Relaxed structures from a DFT study of Si on Cu's site at the extrinsic stacking fault on (111) in Cu (Fm-3m)

They can include metastable forms and reference structures, such as a clean host or a free molecule. Learned potentials proposed many of the starting structures, and made any amorphous part.

A guest at one site (Cu155Si), relaxed in r2SCAN:
156
Lattice="7.5852 -4.3793 0 0 8.7586 0 0 0 26.8477" pbc="T T T"
Cu 5.057 -2.92 2.058
Cu 1.264 -0.73 2.058
Cu 3.793 -0.73 2.058
Cu 6.321 -0.73 2.058
Cu 0 1.46 2.058
Cu 2.528 1.46 2.057
Cu 5.057 1.46 2.058
Cu 1.264 3.65 2.058
Cu 3.792 3.65 2.058
Cu 6.321 3.649 2.058
Cu 0 5.839 2.058
Cu 2.528 5.839 2.058
Cu 6.321 -3.65 4.122
Cu 2.528 -1.46 4.121
Cu 5.057 -1.46 4.122
Cu 1.264 0.73 4.121
Cu 3.792 0.73 4.121
Cu 6.321 0.729 4.122
Cu 0 2.919 4.121
Cu 2.528 2.919 4.121
Cu 5.057 2.919 4.121
Cu 1.264 5.11 4.122
Cu 3.792 5.11 4.122
Cu -0.001 7.299 4.122
Cu 3.793 -2.189 6.185
Cu 6.322 -2.19 6.185
Cu 0.001 0.001 6.184
Cu 2.528 0 6.185
Cu 5.056 0.001 6.184
Cu 1.264 2.19 6.185
Cu 3.792 2.19 6.185
Cu 6.32 2.189 6.185
Cu 0.001 4.379 6.185
Cu 2.528 4.378 6.184
Cu 5.056 4.379 6.185
Cu 1.264 6.57 6.185
Cu 5.057 -2.92 8.248
Cu 6.318 -0.728 8.242
Cu 2.528 1.46 8.247
Cu 6.324 3.651 8.242
Cu 0 5.839 8.248
Cu 2.528 5.835 8.242
Cu 1.265 -0.728 8.25
Cu 3.792 -0.728 8.25
Cu 0.002 1.459 8.25
Cu 5.055 1.459 8.25
Cu 1.265 3.648 8.25
Cu 3.791 3.648 8.25
Cu 6.322 -3.648 10.319
Cu 5.055 -1.459 10.319
Cu 7.574 -1.453 10.305
Cu 1.268 0.732 10.325
Cu 3.788 0.732 10.325
Cu 6.319 0.731 10.319
Cu 2.528 2.915 10.325
Cu 5.068 2.926 10.305
Cu 1.264 5.107 10.319
Cu 3.793 5.107 10.319
Cu 0.002 7.3 10.319
Cu 2.528 7.286 10.305
Cu 5.057 -2.92 12.387
Cu 1.269 -0.722 12.387
Cu 3.788 -0.722 12.387
Cu 6.321 -0.73 12.387
Cu 0.009 1.46 12.387
Si 2.528 1.46 12.387
Cu 5.048 1.46 12.387
Cu 1.269 3.642 12.387
Cu 3.788 3.642 12.387
Cu 6.321 3.649 12.387
Cu 0 5.839 12.387
Cu 2.528 5.839 12.387
Cu 2.528 0.005 14.448
Cu 1.268 2.187 14.448
Cu 3.788 2.187 14.448
Cu 3.793 -2.188 14.454
Cu 6.322 -2.191 14.454
Cu 5.068 -0.007 14.468
Cu 6.319 2.189 14.454
Cu 0.002 4.378 14.454
Cu 2.528 4.392 14.468
Cu 5.055 4.378 14.454
Cu 7.574 4.373 14.468
Cu 1.264 6.571 14.454
Cu 5.057 -2.92 16.525
Cu 1.265 -0.729 16.523
Cu 3.791 -0.729 16.523
Cu 6.324 -0.732 16.531
Cu 0.002 1.46 16.523
Cu 2.528 1.46 16.526
Cu 5.055 1.46 16.523
Cu 1.265 3.648 16.523
Cu 3.792 3.648 16.523
Cu 6.318 3.648 16.531
Cu 0 5.839 16.525
Cu 2.528 5.843 16.531
Cu 6.322 -3.649 18.588
Cu 2.528 -1.458 18.589
Cu 5.056 -1.459 18.588
Cu 1.264 0.73 18.588
Cu 3.792 0.73 18.588
Cu 6.32 0.73 18.588
Cu 0.001 2.919 18.589
Cu 2.528 2.919 18.588
Cu 5.056 2.919 18.589
Cu 1.264 5.108 18.588
Cu 3.793 5.108 18.588
Cu 0.001 7.299 18.588
Cu 3.792 -2.19 20.651
Cu 6.321 -2.189 20.651
Cu 0 0 20.652
Cu 2.528 0 20.652
Cu 5.057 0 20.652
Cu 1.264 2.189 20.652
Cu 3.792 2.189 20.652
Cu 6.321 2.19 20.651
Cu -0.001 4.379 20.651
Cu 2.528 4.379 20.652
Cu 5.057 4.379 20.651
Cu 1.264 6.569 20.651
Cu 5.057 -2.92 22.715
Cu 1.264 -0.73 22.715
Cu 3.792 -0.73 22.715
Cu 6.321 -0.73 22.715
Cu 0 1.46 22.715
Cu 2.528 1.46 22.716
Cu 5.057 1.46 22.715
Cu 1.264 3.649 22.715
Cu 3.793 3.649 22.715
Cu 6.321 3.649 22.715
Cu 0 5.839 22.715
Cu 2.528 5.839 22.715
Cu 6.321 -3.649 24.779
Cu 2.528 -1.46 24.779
Cu 5.057 -1.46 24.779
Cu 1.264 0.73 24.779
Cu 3.793 0.73 24.779
Cu 6.321 0.73 24.779
Cu 0 2.92 24.779
Cu 2.528 2.92 24.779
Cu 5.057 2.92 24.779
Cu 1.264 5.109 24.779
Cu 3.793 5.109 24.779
Cu 0 7.299 24.779
Cu 3.793 -2.19 26.842
Cu 6.321 -2.19 26.842
Cu 0 0 26.842
Cu 2.528 0 26.842
Cu 5.057 0 26.842
Cu 1.264 2.19 26.842
Cu 3.793 2.19 26.842
Cu 6.321 2.19 26.842
Cu 0 4.379 26.842
Cu 2.528 4.379 26.842
Cu 5.057 4.379 26.842
Cu 1.264 6.569 26.842

A guest at one site (Cu155Si), relaxed in r2SCAN:
156
Lattice="7.5852 -4.3793 0 0 8.7586 0 0 0 26.8477" pbc="T T T"
Cu 5.057 -2.92 2.056
Cu 1.264 -0.73 2.056
Cu 3.793 -0.73 2.057
Cu 6.321 -0.731 2.056
Cu 0 1.46 2.056
Cu 2.528 1.46 2.056
Cu 5.056 1.46 2.056
Cu 3.792 3.649 2.056
Cu 6.32 3.649 2.057
Cu 1.264 3.65 2.057
Cu 0 5.84 2.056
Cu 2.528 5.84 2.056
Cu 6.322 -3.649 4.121
Cu 2.528 -1.459 4.121
Cu 5.059 -1.461 4.121
Cu 1.264 0.73 4.119
Cu 3.791 0.73 4.121
Cu 6.321 0.73 4.117
Cu 0.001 2.918 4.121
Cu 2.528 2.918 4.121
Cu 5.055 2.918 4.121
Cu 1.264 5.111 4.121
Cu 3.793 5.109 4.117
Cu 0.001 7.3 4.121
Cu 6.324 -2.191 6.19
Cu 0.001 0.001 6.188
Cu 2.527 0.001 6.188
Cu 5.059 0 6.18
Cu 7.584 0.001 6.18
Cu 1.264 2.189 6.188
Cu 3.79 2.188 6.19
Cu 6.321 2.188 6.18
Cu 2.53 4.381 6.18
Cu 5.055 4.38 6.18
Cu 1.264 6.572 6.19
Cu 3.793 6.567 6.18
Cu 3.808 -0.739 8.237
Cu 6.325 -0.73 8.247
Cu 5.055 1.457 8.247
Cu 7.583 1.463 8.247
Cu 3.789 3.65 8.247
Cu 6.306 3.641 8.237
Cu 1.264 3.667 8.237
Cu 2.53 5.842 8.247
Cu 5.058 5.836 8.247
Cu 1.264 -0.724 8.264
Cu 0.005 1.457 8.264
Cu 2.524 1.457 8.264
Cu 5.064 -1.464 10.32
Cu 2.53 -1.45 10.32
Si 1.264 0.73 10.321
Cu 3.785 0.723 10.32
Cu 6.321 0.73 10.32
Cu 0.009 2.916 10.32
Cu 2.519 2.916 10.32
Cu 5.049 2.915 10.32
Cu 7.583 2.929 10.32
Cu 1.264 5.118 10.32
Cu 3.793 5.109 10.32
Cu 6.328 5.103 10.32
Cu 1.264 -0.724 12.374
Cu 3.807 -0.738 12.399
Cu 6.325 -0.73 12.391
Cu 0.005 1.457 12.374
Cu 2.523 1.457 12.374
Cu 5.055 1.456 12.391
Cu 7.583 1.463 12.391
Cu 3.789 3.649 12.391
Cu 6.306 3.641 12.399
Cu 1.264 3.667 12.399
Cu 2.53 5.842 12.391
Cu 5.059 5.836 12.391
Cu 6.323 -2.191 14.452
Cu 0.001 0.001 14.453
Cu 2.527 0.001 14.453
Cu 5.058 0.001 14.461
Cu 7.584 0.001 14.461
Cu 1.264 2.188 14.453
Cu 3.79 2.188 14.452
Cu 6.321 2.188 14.461
Cu 2.53 4.38 14.461
Cu 5.055 4.38 14.461
Cu 1.264 6.572 14.452
Cu 3.793 6.567 14.461
Cu 5.058 -2.919 16.527
Cu 1.264 -0.73 16.523
Cu 3.791 -0.729 16.525
Cu 6.321 -0.731 16.527
Cu 0 1.46 16.523
Cu 2.529 1.46 16.523
Cu 5.056 1.461 16.527
Cu 1.264 3.648 16.525
Cu 3.793 3.648 16.527
Cu 6.322 3.65 16.525
Cu 0.001 5.839 16.527
Cu 2.527 5.839 16.527
Cu 6.321 -3.649 18.588
Cu 2.528 -1.46 18.588
Cu 5.056 -1.459 18.588
Cu 1.264 0.73 18.585
Cu 3.792 0.73 18.588
Cu 6.321 0.73 18.588
Cu 0 2.919 18.588
Cu 2.528 2.919 18.588
Cu 5.058 2.92 18.588
Cu 1.264 5.108 18.588
Cu 3.793 5.109 18.588
Cu 0.001 7.299 18.588
Cu 3.793 -2.19 20.652
Cu 6.321 -2.189 20.651
Cu 0 0 20.65
Cu 2.528 0 20.65
Cu 5.057 0 20.652
Cu 1.264 2.189 20.65
Cu 3.793 2.19 20.651
Cu 6.321 2.19 20.652
Cu 0 4.379 20.652
Cu 2.528 4.379 20.652
Cu 5.057 4.379 20.652
Cu 1.264 6.568 20.651
Cu 5.057 -2.919 22.714
Cu 1.264 -0.73 22.714
Cu 3.792 -0.73 22.714
Cu 6.321 -0.73 22.714
Cu 0 1.46 22.714
Cu 2.529 1.46 22.714
Cu 5.057 1.46 22.714
Cu 1.264 3.649 22.714
Cu 3.793 3.649 22.714
Cu 6.321 3.65 22.714
Cu 0 5.839 22.714
Cu 2.528 5.839 22.714
Cu 6.321 -3.649 24.778
Cu 2.528 -1.46 24.778
Cu 5.057 -1.46 24.777
Cu 1.264 0.73 24.778
Cu 3.793 0.73 24.778
Cu 6.321 0.73 24.777
Cu 0 2.919 24.778
Cu 2.528 2.919 24.778
Cu 5.057 2.92 24.777
Cu 1.264 5.109 24.777
Cu 3.793 5.109 24.777
Cu 0 7.299 24.778
Cu 3.793 -2.19 26.841
Cu 6.321 -2.19 26.84
Cu 0 0 26.841
Cu 2.529 0 26.841
Cu 5.057 0 26.841
Cu 1.264 2.19 26.841
Cu 3.793 2.19 26.84
Cu 6.321 2.189 26.841
Cu 0 4.379 26.841
Cu 2.528 4.379 26.841
Cu 5.057 4.379 26.841
Cu 1.264 6.569 26.84

A guest at one site (Cu155Si), relaxed in r2SCAN:
156
Lattice="7.5852 -4.3793 0 0 8.7586 0 0 0 26.8477" pbc="T T T"
Cu 5.057 -2.92 2.053
Cu 1.265 -0.729 2.056
Cu 3.792 -0.729 2.056
Cu 6.322 -0.73 2.057
Cu 0.001 1.46 2.056
Cu 2.528 1.46 2.052
Cu 5.056 1.46 2.056
Cu 1.264 3.649 2.056
Cu 3.792 3.649 2.056
Cu 6.32 3.649 2.057
Cu 0 5.839 2.053
Cu 2.528 5.84 2.057
Cu 6.319 -3.648 4.117
Cu 2.528 -1.457 4.124
Cu 5.057 -1.462 4.117
Cu 1.265 0.731 4.119
Cu 3.791 0.731 4.119
Cu 6.323 0.731 4.117
Cu 0.002 2.918 4.124
Cu 2.528 2.918 4.119
Cu 5.054 2.918 4.124
Cu 1.262 5.11 4.117
Cu 3.794 5.11 4.117
Cu 0 7.297 4.117
Cu 3.793 -2.187 6.186
Cu 6.323 -2.192 6.186
Cu 2.528 0.005 6.194
Cu 5.069 -0.007 6.171
Cu 1.269 2.187 6.194
Cu 3.788 2.187 6.194
Cu 6.319 2.187 6.186
Cu 0.003 4.379 6.186
Cu 2.528 4.393 6.171
Cu 5.054 4.379 6.186
Cu 7.573 4.372 6.171
Cu 1.263 6.572 6.186
Cu 5.057 -2.92 8.251
Cu 1.268 -0.722 8.251
Cu 3.789 -0.722 8.251
Cu 6.322 -0.73 8.25
Cu 0.008 1.459 8.251
Si 2.528 1.46 8.259
Cu 5.048 1.459 8.251
Cu 1.269 3.642 8.251
Cu 3.788 3.642 8.251
Cu 6.32 3.649 8.25
Cu 0 5.839 8.251
Cu 2.528 5.84 8.25
Cu 6.322 -3.649 10.321
Cu 5.055 -1.459 10.321
Cu 7.574 -1.453 10.336
Cu 1.268 0.732 10.316
Cu 3.789 0.732 10.316
Cu 6.319 0.731 10.321
Cu 2.528 2.915 10.316
Cu 5.068 2.926 10.336
Cu 1.264 5.108 10.321
Cu 3.792 5.108 10.321
Cu 0.001 7.3 10.321
Cu 2.528 7.286 10.336
Cu 5.057 -2.92 12.39
Cu 1.265 -0.728 12.388
Cu 3.792 -0.728 12.388
Cu 6.318 -0.728 12.396
Cu 0.001 1.459 12.388
Cu 2.528 1.46 12.392
Cu 5.055 1.459 12.388
Cu 1.265 3.648 12.388
Cu 3.792 3.648 12.388
Cu 6.324 3.651 12.396
Cu 0 5.839 12.39
Cu 2.528 5.835 12.396
Cu 3.793 -2.189 14.457
Cu 6.321 -2.19 14.457
Cu 0.002 0.001 14.457
Cu 2.528 0 14.457
Cu 5.055 0.001 14.457
Cu 1.264 2.19 14.457
Cu 3.793 2.19 14.457
Cu 6.321 2.189 14.457
Cu 0 4.379 14.457
Cu 2.528 4.377 14.457
Cu 5.056 4.379 14.457
Cu 1.264 6.569 14.457
Cu 5.057 -2.92 16.525
Cu 1.265 -0.73 16.525
Cu 3.792 -0.73 16.525
Cu 6.32 -0.729 16.525
Cu 0 1.46 16.525
Cu 2.528 1.46 16.523
Cu 5.057 1.46 16.525
Cu 1.264 3.649 16.525
Cu 3.793 3.649 16.525
Cu 6.322 3.65 16.525
Cu 0 5.839 16.525
Cu 2.528 5.838 16.525
Cu 6.321 -3.649 18.588
Cu 2.528 -1.46 18.587
Cu 5.057 -1.46 18.588
Cu 1.264 0.73 18.586
Cu 3.792 0.73 18.586
Cu 6.321 0.73 18.588
Cu -0.001 2.92 18.587
Cu 2.528 2.919 18.586
Cu 5.057 2.92 18.587
Cu 1.264 5.109 18.588
Cu 3.793 5.109 18.588
Cu 0 7.299 18.588
Cu 2.528 0 20.65
Cu 1.264 2.19 20.65
Cu 3.793 2.19 20.65
Cu 3.792 -2.19 20.65
Cu 6.321 -2.189 20.65
Cu 0 0 20.65
Cu 5.057 0 20.65
Cu 6.321 2.19 20.65
Cu 0 4.379 20.65
Cu 2.528 4.379 20.65
Cu 5.057 4.379 20.65
Cu 1.265 6.569 20.65
Cu 5.057 -2.92 22.712
Cu 1.264 -0.73 22.713
Cu 3.792 -0.73 22.713
Cu 6.321 -0.73 22.713
Cu 0 1.46 22.713
Cu 2.528 1.46 22.712
Cu 5.057 1.46 22.713
Cu 1.264 3.649 22.713
Cu 3.793 3.649 22.713
Cu 6.321 3.649 22.713
Cu 0 5.839 22.712
Cu 2.528 5.839 22.713
Cu 6.321 -3.649 24.776
Cu 2.528 -1.46 24.776
Cu 5.057 -1.46 24.776
Cu 1.264 0.73 24.777
Cu 3.792 0.73 24.777
Cu 6.321 0.73 24.776
Cu 0 2.92 24.776
Cu 2.528 2.919 24.777
Cu 5.057 2.92 24.776
Cu 1.264 5.109 24.776
Cu 3.793 5.109 24.776
Cu 0 7.299 24.776
Cu 3.792 -2.19 26.839
Cu 6.321 -2.189 26.839
Cu 0 0 26.84
Cu 2.528 0 26.839
Cu 5.057 0 26.84
Cu 1.264 2.19 26.839
Cu 3.793 2.19 26.839
Cu 6.321 2.19 26.839
Cu 0 4.379 26.839
Cu 2.528 4.38 26.84
Cu 5.057 4.379 26.839
Cu 1.265 6.569 26.839

A guest at one site (Cu155Si), relaxed in r2SCAN:
156
Lattice="7.5852 -4.3793 0 0 8.7586 0 0 0 26.8477" pbc="T T T"
Cu 2.528 0.005 -0.001
Cu 1.269 2.187 -0.001
Cu 3.788 2.187 -0.001
Cu 5.057 -2.92 2.059
Cu 1.268 -0.723 2.059
Cu 3.788 -0.723 2.059
Cu 6.321 -0.73 2.059
Cu 0.008 1.46 2.059
Si 2.528 1.46 2.059
Cu 5.048 1.46 2.059
Cu 1.268 3.642 2.059
Cu 3.788 3.642 2.059
Cu 6.321 3.649 2.059
Cu 0 5.839 2.059
Cu 2.528 5.839 2.059
Cu 6.323 -3.647 4.125
Cu 5.054 -1.459 4.125
Cu 7.573 -1.453 4.139
Cu 1.269 0.732 4.119
Cu 3.788 0.732 4.119
Cu 6.319 0.732 4.125
Cu 2.528 2.914 4.119
Cu 5.069 2.927 4.139
Cu 1.263 5.106 4.125
Cu 3.793 5.106 4.125
Cu 0.003 7.299 4.125
Cu 2.528 7.285 4.139
Cu 3.794 -2.191 6.194
Cu 6.319 -2.191 6.194
Cu 0.002 0.001 6.187
Cu 2.528 0.001 6.193
Cu 5.055 0.001 6.187
Cu 1.265 2.189 6.193
Cu 3.792 2.189 6.193
Cu 6.323 2.189 6.194
Cu 0 4.381 6.194
Cu 2.528 4.377 6.187
Cu 5.057 4.381 6.194
Cu 1.262 6.568 6.194
Cu 5.057 -2.92 8.257
Cu 1.264 -0.729 8.254
Cu 3.792 -0.729 8.254
Cu 6.321 -0.73 8.253
Cu 0.001 1.46 8.254
Cu 2.528 1.46 8.258
Cu 5.056 1.46 8.254
Cu 1.265 3.649 8.254
Cu 3.792 3.649 8.254
Cu 6.321 3.65 8.253
Cu 0 5.839 8.257
Cu 2.528 5.839 8.253
Cu 6.321 -3.65 10.322
Cu 2.528 -1.46 10.322
Cu 5.057 -1.459 10.322
Cu 1.264 0.73 10.323
Cu 3.793 0.73 10.323
Cu 6.321 0.729 10.322
Cu 0 2.92 10.322
Cu 2.528 2.92 10.323
Cu 5.057 2.92 10.322
Cu 1.265 5.11 10.322
Cu 3.792 5.11 10.322
Cu -0.001 7.299 10.322
Cu 5.057 -2.92 12.389
Cu 1.264 -0.73 12.389
Cu 3.793 -0.73 12.389
Cu 6.321 -0.73 12.389
Cu 0 1.46 12.389
Cu 2.528 1.46 12.389
Cu 5.057 1.46 12.389
Cu 1.264 3.65 12.389
Cu 3.793 3.65 12.389
Cu 6.321 3.649 12.389
Cu 0 5.839 12.389
Cu 2.528 5.839 12.389
Cu 3.792 -2.19 14.455
Cu 6.321 -2.189 14.455
Cu 0 0 14.455
Cu 2.528 0 14.455
Cu 5.057 0 14.455
Cu 1.264 2.19 14.455
Cu 3.793 2.19 14.455
Cu 6.321 2.19 14.455
Cu 0 4.379 14.455
Cu 2.528 4.379 14.455
Cu 5.057 4.379 14.455
Cu 1.265 6.569 14.455
Cu 5.057 -2.92 16.522
Cu 1.264 -0.73 16.522
Cu 3.793 -0.73 16.522
Cu 6.321 -0.73 16.522
Cu 0 1.46 16.522
Cu 2.528 1.46 16.522
Cu 5.057 1.46 16.522
Cu 1.264 3.649 16.522
Cu 3.793 3.649 16.522
Cu 6.321 3.649 16.522
Cu 0 5.839 16.522
Cu 2.528 5.839 16.522
Cu 6.321 -3.65 18.584
Cu 2.528 -1.46 18.584
Cu 5.057 -1.46 18.584
Cu 1.264 0.73 18.584
Cu 3.792 0.73 18.584
Cu 6.321 0.73 18.584
Cu 0 2.92 18.584
Cu 2.528 2.919 18.584
Cu 5.057 2.92 18.584
Cu 1.264 5.109 18.584
Cu 3.793 5.109 18.584
Cu 0 7.299 18.584
Cu 3.792 -2.19 20.647
Cu 6.321 -2.189 20.647
Cu 0 0 20.647
Cu 2.528 0 20.647
Cu 5.057 0 20.647
Cu 1.264 2.19 20.647
Cu 3.793 2.19 20.647
Cu 6.321 2.19 20.647
Cu 0 4.379 20.647
Cu 2.528 4.38 20.647
Cu 5.057 4.379 20.647
Cu 1.265 6.569 20.647
Cu 5.057 -2.92 22.707
Cu 1.265 -0.729 22.71
Cu 3.792 -0.729 22.71
Cu 6.322 -0.73 22.711
Cu 0.001 1.46 22.71
Cu 2.528 1.46 22.706
Cu 5.056 1.46 22.71
Cu 1.264 3.649 22.71
Cu 3.792 3.649 22.71
Cu 6.32 3.649 22.711
Cu 0 5.839 22.707
Cu 2.528 5.84 22.711
Cu 6.319 -3.648 24.771
Cu 2.528 -1.457 24.778
Cu 5.057 -1.462 24.771
Cu 1.265 0.73 24.773
Cu 3.792 0.73 24.773
Cu 6.323 0.731 24.771
Cu 0.002 2.918 24.778
Cu 2.528 2.918 24.773
Cu 5.055 2.918 24.778
Cu 1.262 5.11 24.771
Cu 3.794 5.11 24.771
Cu 0 7.297 24.771
Cu 3.794 -2.187 26.84
Cu 6.323 -2.192 26.84
Cu 5.069 -0.007 26.826
Cu 6.319 2.188 26.84
Cu 0.003 4.379 26.84
Cu 2.528 4.394 26.826
Cu 5.054 4.379 26.84
Cu 7.573 4.372 26.826
Cu 1.263 6.572 26.84

A guest at one site (Cu155Si), relaxed in r2SCAN:
156
Lattice="7.5852 -4.3793 0 0 8.7586 0 0 0 26.8477" pbc="T T T"
Cu 5.044 -2.912 2.076
Cu 1.26 -0.727 2.055
Cu 3.791 -0.728 2.061
Cu 6.32 -0.733 2.061
Cu 0 1.455 2.055
Cu 2.541 1.467 2.076
Cu 5.06 1.46 2.061
Cu 1.265 3.647 2.061
Cu 3.794 3.652 2.061
Cu 6.325 3.652 2.055
Cu 0 5.825 2.076
Cu 2.526 5.84 2.061
Cu 6.322 -3.65 4.129
Cu 2.526 -1.459 4.123
Cu 5.057 -1.458 4.13
Cu 1.263 0.729 4.129
Cu 3.794 0.729 4.13
Cu 6.319 0.729 4.13
Cu 0 2.917 4.123
Cu 2.528 2.922 4.13
Cu 5.059 2.921 4.123
Cu 1.266 5.108 4.13
Cu 3.791 5.108 4.13
Cu 0 7.3 4.129
Cu 3.792 -2.189 6.19
Cu 6.321 -2.19 6.191
Cu 0 0 6.194
Cu 2.528 0 6.191
Cu 5.057 0 6.194
Cu 1.264 2.189 6.191
Cu 3.793 2.19 6.19
Cu 6.321 2.19 6.191
Cu 0 4.379 6.19
Cu 2.528 4.379 6.194
Cu 5.057 4.379 6.191
Cu 1.264 6.57 6.191
Cu 5.057 -2.919 8.253
Cu 1.264 -0.73 8.254
Cu 3.792 -0.73 8.253
Cu 6.321 -0.73 8.253
Cu 0 1.46 8.254
Cu 2.529 1.46 8.253
Cu 5.056 1.46 8.253
Cu 1.264 3.65 8.253
Cu 3.793 3.649 8.253
Cu 6.321 3.649 8.254
Cu 0 5.839 8.253
Cu 2.529 5.839 8.253
Cu 6.321 -3.65 10.321
Cu 2.529 -1.46 10.322
Cu 5.057 -1.46 10.321
Cu 1.264 0.73 10.321
Cu 3.793 0.73 10.321
Cu 6.321 0.73 10.321
Cu 0 2.92 10.322
Cu 2.528 2.92 10.321
Cu 5.056 2.919 10.322
Cu 1.264 5.109 10.321
Cu 3.793 5.109 10.321
Cu 0 7.299 10.321
Cu 5.057 -2.92 12.387
Cu 1.264 -0.73 12.388
Cu 3.793 -0.73 12.388
Cu 6.321 -0.73 12.388
Cu 0 1.46 12.388
Cu 2.528 1.46 12.387
Cu 5.056 1.46 12.388
Cu 1.264 3.65 12.388
Cu 3.792 3.649 12.388
Cu 6.321 3.649 12.388
Cu 0 5.839 12.387
Cu 2.529 5.839 12.388
Cu 3.792 -2.19 14.453
Cu 6.321 -2.19 14.453
Cu 0 0 14.453
Cu 2.528 0 14.453
Cu 5.057 0 14.453
Cu 1.264 2.19 14.453
Cu 3.793 2.19 14.453
Cu 6.321 2.189 14.453
Cu 0 4.379 14.453
Cu 2.528 4.379 14.453
Cu 5.057 4.38 14.453
Cu 1.264 6.569 14.453
Cu 5.056 -2.919 16.521
Cu 1.264 -0.73 16.521
Cu 3.793 -0.73 16.521
Cu 6.321 -0.73 16.521
Cu 0 1.46 16.521
Cu 2.529 1.46 16.521
Cu 5.057 1.46 16.521
Cu 1.264 3.65 16.521
Cu 3.792 3.649 16.521
Cu 6.321 3.649 16.521
Cu 0 5.839 16.521
Cu 2.528 5.839 16.521
Cu 6.321 -3.649 18.582
Cu 2.529 -1.46 18.583
Cu 5.056 -1.46 18.583
Cu 1.264 0.73 18.582
Cu 3.792 0.73 18.583
Cu 6.321 0.73 18.583
Cu 0 2.92 18.583
Cu 2.529 2.919 18.583
Cu 5.057 2.919 18.583
Cu 1.264 5.109 18.583
Cu 3.793 5.11 18.583
Cu 0 7.299 18.582
Cu 3.793 -2.19 20.648
Cu 6.321 -2.19 20.646
Cu 0 0 20.643
Cu 2.528 0 20.646
Cu 5.057 0 20.644
Cu 1.264 2.189 20.646
Cu 3.792 2.189 20.648
Cu 6.322 2.19 20.646
Cu 0 4.38 20.648
Cu 2.528 4.379 20.644
Cu 5.057 4.38 20.646
Cu 1.264 6.569 20.646
Cu 5.059 -2.921 22.714
Cu 1.263 -0.729 22.708
Cu 3.794 -0.729 22.707
Cu 6.319 -0.729 22.707
Cu 0 1.459 22.708
Cu 2.526 1.459 22.714
Cu 5.057 1.458 22.707
Cu 6.322 3.65 22.708
Cu 1.266 3.65 22.707
Cu 3.791 3.651 22.707
Cu 0 5.841 22.714
Cu 2.528 5.837 22.707
Cu 6.325 -3.652 24.782
Cu 2.541 -1.467 24.762
Cu 5.059 -1.46 24.777
Cu 1.26 0.727 24.782
Cu 3.791 0.728 24.777
Cu 6.32 0.732 24.777
Cu 0 2.934 24.762
Cu 2.526 2.919 24.777
Cu 5.044 2.912 24.762
Cu 1.265 5.112 24.777
Cu 3.794 5.107 24.777
Cu 0 7.304 24.782
Cu 3.793 -2.19 26.842
Cu 6.325 -2.197 26.842
Si 0 0 26.842
Cu 2.52 0 26.842
Cu 5.057 0 26.843
Cu 1.26 2.183 26.842
Cu 3.793 2.19 26.842
Cu 6.325 2.197 26.842
Cu 0 4.379 26.842
Cu 2.528 4.379 26.843
Cu 5.065 4.379 26.842
Cu 1.26 6.576 26.842
